Relaxed point defects in Mg3V2O8 (Cmce)

Each is one defect in a periodic cell, named by the atoms that it adds and removes. Nearby atoms may have rearranged, and its site needn't be the most stable one. Unless it was free, the lattice is the bulk crystal's, which may come from another functional.

Si in place of one V atom (Mg18O48SiV11, charge +1, atomic moments summing to 1.7 μB), loosely relaxed in r2SCAN:
78
Lattice="6.0315 0 -8.2917 -3.0157 -5.7188 -8.2917 -3.0157 5.7188 -8.2917" pbc="T T T"
O -0.006 0.047 -22.894
V -0.001 -1.29 -21.764
O 1.397 -1.184 -20.734
O 1.317 1.151 -20.668
Si -0.002 1.262 -19.623
O -3.031 -0.034 -18.689
Mg -1.517 -1.528 -18.613
Mg 1.516 -1.529 -18.609
O 0 -0.009 -18.612
O -0.001 -2.858 -18.487
V -3.021 1.375 -17.577
O 1.382 -4.37 -16.608
O -1.623 -1.336 -16.562
O 1.63 -1.34 -16.553
Mg 0 0.016 -16.57
O -1.633 1.348 -16.585
O 1.631 1.354 -16.575
O 1.39 4.366 -16.595
V -3.019 -1.365 -15.583
V 3.019 -1.384 -15.567
O 3.014 -2.861 -14.668
O 0.019 2.884 -14.695
Mg 1.493 -4.17 -14.543
O -3.021 0.043 -14.459
O 0.003 0.032 -14.536
O 3.019 0.046 -14.474
Mg -4.514 1.547 -14.537
Mg 1.504 1.535 -14.505
Mg -1.496 1.561 -14.513
O 0.012 -2.871 -14.283
O -3.028 2.846 -14.284
O 3.019 2.934 -14.261
V 0.011 -1.379 -13.426
O -1.656 -4.357 -12.452
O 1.697 -4.568 -12.378
O -1.368 -1.35 -12.427
O 1.398 -1.348 -12.441
Mg -2.904 0.019 -12.418
Mg 3.016 0.006 -12.434
O -1.36 1.362 -12.436
O 1.411 1.369 -12.438
O -1.646 4.365 -12.434
O 1.617 4.531 -12.444
V 0.025 1.384 -11.439
O 3.014 -2.995 -10.692
O -3.032 -2.855 -10.572
O 0.016 2.862 -10.563
Mg -1.498 -1.559 -10.353
Mg 1.534 -1.591 -10.381
Mg 4.497 -1.597 -10.386
O 3.016 -0.056 -10.402
O -3.002 -0.036 -10.387
Mg -1.518 4.157 -10.361
O 0.012 -0.029 -10.335
O 0.008 -2.888 -10.197
O -3.023 2.828 -10.19
V -3.01 1.374 -9.274
V 3.012 1.378 -9.31
O -1.402 -4.362 -8.306
O -1.632 -1.351 -8.273
O 1.636 -1.363 -8.302
Mg 0.011 -0.007 -8.301
O 1.634 1.346 -8.308
O -1.622 1.353 -8.286
O -1.392 4.388 -8.283
V 3.02 -1.373 -7.307
O -0.017 2.885 -6.401
O 0.004 0.023 -6.261
O 3.02 0.038 -6.182
Mg -1.498 1.531 -6.222
Mg 1.499 1.56 -6.238
V -0.01 -1.38 -5.14
O -1.398 -1.349 -4.154
O -1.413 1.371 -4.157
Mg 2.903 0.016 -4.138
V -0.024 1.391 -3.165
O -0.015 -0.03 -2.072
Mg -0.012 0.022 -0.064

Si in place of one V atom (Mg18O48SiV11, atomic moments summing to 0.9 μB), loosely relaxed in r2SCAN:
78
Lattice="6.0315 0 -8.2917 -3.0157 -5.7188 -8.2917 -3.0157 5.7188 -8.2917" pbc="T T T"
O -0.004 0.029 -22.861
V 0.002 -1.361 -21.74
O 1.39 -1.331 -20.74
O 1.317 1.254 -20.694
Si 0.007 1.338 -19.685
Mg -1.496 -1.518 -18.651
Mg 1.495 -1.519 -18.655
O -3.027 -0.028 -18.682
O 0.002 0.024 -18.655
O 0 -2.866 -18.464
V -3.027 1.382 -17.567
O 1.378 -4.375 -16.582
O -1.623 -1.326 -16.579
O 1.626 -1.326 -16.582
Mg 0 0.044 -16.617
O -1.639 1.358 -16.579
O 1.638 1.36 -16.578
O 1.386 4.365 -16.587
V -3.012 -1.37 -15.589
V 3.013 -1.375 -15.592
O 3.01 -2.844 -14.698
O 0.003 2.871 -14.702
O -0.001 0.032 -14.559
Mg 1.517 -4.173 -14.482
O -3.021 0.034 -14.465
O 3.018 0.035 -14.473
Mg -4.538 1.547 -14.475
Mg -1.508 1.545 -14.508
Mg 1.506 1.54 -14.507
O 0.007 -2.862 -14.292
O -3.022 2.857 -14.29
O 3.019 2.882 -14.308
V -0.004 -1.37 -13.434
Mg -0.004 -5.695 -12.422
O 1.701 -4.47 -12.401
O -1.633 -4.369 -12.436
O -1.391 -1.333 -12.443
O 1.381 -1.34 -12.443
Mg -3.02 0.028 -12.423
Mg 3.016 0 -12.433
O 1.395 1.349 -12.438
O -1.382 1.351 -12.43
O -1.625 4.38 -12.437
O 1.627 4.396 -12.446
V 0.009 1.381 -11.441
O 3.011 -2.958 -10.635
O -3.031 -2.862 -10.563
O 0.014 2.856 -10.559
Mg 1.536 -1.604 -10.376
Mg 4.491 -1.605 -10.375
Mg -1.509 -1.544 -10.369
O -3.007 -0.03 -10.393
O 3.017 -0.046 -10.399
Mg -1.506 4.174 -10.363
O 0.007 -0.031 -10.334
O -0.011 -2.876 -10.182
O -3.007 2.844 -10.181
V -3.009 1.38 -9.281
V 3.015 1.375 -9.29
O -1.396 -4.365 -8.284
O 1.633 -1.355 -8.294
O -1.629 -1.344 -8.288
Mg 0.01 -0.009 -8.3
Mg 6.021 0.01 -8.309
O -1.62 1.346 -8.293
O 1.629 1.341 -8.297
O -1.386 4.383 -8.286
V 3.018 -1.377 -7.299
O 0.002 2.873 -6.416
O 0.006 0.025 -6.26
O 3.02 0.03 -6.176
Mg -1.5 1.54 -6.221
Mg 1.51 1.546 -6.224
V 0.003 -1.375 -5.135
O -1.384 -1.343 -4.147
O -1.393 1.347 -4.15
V -0.008 1.382 -3.154
O -0.009 -0.028 -2.044

Si in place of one V atom (Mg48O128SiV31, charge -1), relaxed in r2SCAN:
208
Lattice="0 11.4376 8.2917 0 11.4376 -8.2917 -12.063 0 8.2917" pbc="T T T"
Mg -0.001 11.45 -8.27
O -0.002 11.443 -6.262
O -3.021 11.464 -6.171
Mg -1.482 12.977 -6.107
O -0.003 8.582 -6.037
V -0.002 10.05 -5.128
O -1.398 10.038 -4.153
Mg -0.002 5.721 -4.147
Mg -2.943 11.499 -4.118
O -1.345 12.729 -4.109
Mg -0.002 17.143 -4.139
Si -0.002 12.805 -3.175
O -3 8.575 -2.262
O -0.002 14.194 -2.31
O -0.002 5.698 -2.111
Mg -4.515 9.899 -2.074
Mg -1.483 9.945 -2.091
O -3.038 11.407 -2.088
O -0.003 11.472 -2.093
Mg -1.467 15.5 -2.092
Mg -4.526 15.614 -2.078
O -0.003 17.101 -2.108
O -3.018 5.695 -2.032
O -6.036 11.409 -2.029
O -3.008 17.116 -2.042
O -6.029 8.571 -1.877
O -0.002 8.582 -1.868
O -3.049 14.282 -1.874
O -0.002 19.991 -1.886
V -6.036 7.099 -0.992
V -0.002 7.109 -0.99
V -9.055 12.818 -0.974
V -3.029 12.817 -0.984
V -0.003 18.514 -1.003
Mg -0.003 11.511 -0.067
O -1.391 4.386 0.002
Mg -3.015 5.727 0.003
O -7.426 7.06 -0.007
O -4.65 7.068 0.002
O -1.389 7.072 0.002
O -10.434 10.098 0.004
O -7.66 10.099 0.01
O -4.403 10.093 0.007
O -1.628 10.116 0
Mg -6.034 11.438 0.007
O -10.427 12.789 0.032
O -7.659 12.785 0.006
O -4.417 12.782 0.01
O -1.649 12.801 0.017
O -7.42 15.82 0.004
O -4.648 15.816 0.004
O -1.386 15.795 0
Mg -3.005 17.142 -0.01
O -1.388 18.486 -0.008
V -6.032 4.346 0.996
V -0.001 4.347 0.993
V -9.051 10.066 1.003
V -3.011 10.068 0.993
V -6.033 15.783 0.996
V -0.002 15.771 0.992
O -0.002 2.884 1.878
O -9.05 8.586 1.877
O -3.01 8.595 1.88
O -6.037 14.314 1.885
O -0.002 14.306 1.891
O -3.017 20.024 1.878
O -3.024 5.76 2.032
O -6.035 11.473 2.043
O -0.002 11.471 2.021
O -3.015 17.186 2.033
Mg -4.518 1.543 2.082
O -6.037 5.756 2.111
O -0.002 5.755 2.116
Mg -10.562 7.272 2.067
Mg -7.546 7.269 2.072
Mg -4.524 7.276 2.079
Mg -1.507 7.266 2.078
O -9.045 11.464 2.121
O -3.019 11.471 2.119
Mg -7.549 12.982 2.082
Mg -4.529 12.986 2.077
Mg -1.511 12.983 2.077
O -6.03 17.194 2.111
O -0.002 17.183 2.108
Mg -4.521 18.707 2.072
Mg -1.505 18.708 2.067
Mg -10.585 12.977 2.185
O -3.019 2.871 2.269
O -6.04 8.592 2.275
O -0.002 8.596 2.267
O -9.05 14.308 2.27
O -3.019 14.311 2.276
O -6.028 20.03 2.276
V -3.029 4.344 3.148
V -0.003 10.071 3.146
V -9.039 15.781 3.15
V -9.052 4.346 3.158
V -6.042 10.066 3.162
V -3.015 15.783 3.158
V -6.025 21.504 3.164
O -7.665 4.382 4.148
O -4.42 4.376 4.141
O -1.645 4.387 4.133
Mg -6.034 5.725 4.147
O -10.435 7.055 4.146
O -10.667 10.038 4.137
O -7.43 10.112 4.144
O -1.387 10.102 4.145
O -10.423 15.824 4.135
O -7.648 15.814 4.141
O -4.403 15.819 4.148
Mg -6.033 17.162 4.147
O -1.632 18.493 4.146
O -4.637 21.55 4.145
O -7.423 1.348 4.151
O -4.65 1.351 4.158
O -10.439 4.374 4.15
O -7.663 7.071 4.151
O -4.4 7.061 4.152
O -1.623 7.068 4.152
O -4.654 10.098 4.156
Mg -3.021 11.44 4.155
Mg -9.124 11.498 4.174
O -10.723 12.728 4.182
O -7.416 12.789 4.158
O -4.643 12.786 4.151
O -1.387 12.783 4.153
O -1.628 15.812 4.15
O -10.443 18.505 4.152
O -7.666 18.499 4.153
O -4.404 18.508 4.151
O -7.414 21.535 4.157
V -6.036 1.38 5.145
V -9.053 7.108 5.142
V -3.01 7.089 5.144
V -6.03 12.818 5.146
V -0.001 12.816 5.146
V -9.056 18.527 5.144
V -3.014 18.545 5.142
O -6.039 2.853 6.032
O -9.067 8.576 6.03
O -3.016 8.562 6.032
O -6.027 14.29 6.032
O -0.001 14.288 6.032
O -9.05 20 6.032
Mg -10.558 4.18 6.227
Mg -7.546 4.173 6.223
O -6.035 5.692 6.183
Mg -10.585 9.946 6.2
Mg -7.552 9.9 6.216
Mg -4.522 9.892 6.23
Mg -1.507 9.886 6.227
O -9.031 11.407 6.204
O -3.01 11.409 6.192
Mg -10.601 15.501 6.2
Mg -7.542 15.613 6.213
Mg -4.52 15.61 6.223
Mg -1.508 15.617 6.227
O -9.059 17.115 6.249
O -6.032 17.129 6.183
Mg -10.56 21.323 6.226
Mg -7.544 21.33 6.23
O -9.048 5.695 6.26
O -6.03 11.409 6.263
O -0.001 11.412 6.268
O -9.056 2.852 6.425
O -6.039 8.572 6.415
O -9.019 14.282 6.418
O -3.01 14.289 6.425
V -6.033 7.1 7.3
V -9.039 12.817 7.307
V -3.011 12.818 7.318
O -10.675 4.385 8.294
Mg -9.052 5.727 8.295
O -10.678 7.071 8.294
O -7.418 7.068 8.294
O -4.642 7.06 8.285
O -10.438 10.116 8.292
O -7.662 10.093 8.299
O -4.404 10.099 8.302
O -1.631 10.098 8.296
Mg -6.032 11.438 8.298
O -10.419 12.802 8.308
O -7.65 12.781 8.301
O -4.408 12.785 8.297
O -1.64 12.788 8.323
O -10.68 15.795 8.291
O -7.418 15.816 8.295
O -4.645 15.82 8.296
Mg -9.062 17.142 8.282
O -10.681 18.486 8.284
V -9.055 10.067 9.283
V -3.014 10.066 9.295
O -9.057 8.595 10.171
O -6.03 14.313 10.176
O -9.045 5.76 10.325
O -6.032 11.473 10.335
O -9.053 17.186 10.325
Mg -10.56 7.267 10.37
Mg -7.544 7.277 10.371
O -9.048 11.472 10.41
Mg -10.556 12.983 10.368
Mg -7.539 12.986 10.369
O -9.048 14.311 10.568
O -10.682 10.102 12.437
Mg -9.046 11.439 12.446
O -10.679 12.783 12.445
O -9.056 11.409 14.484
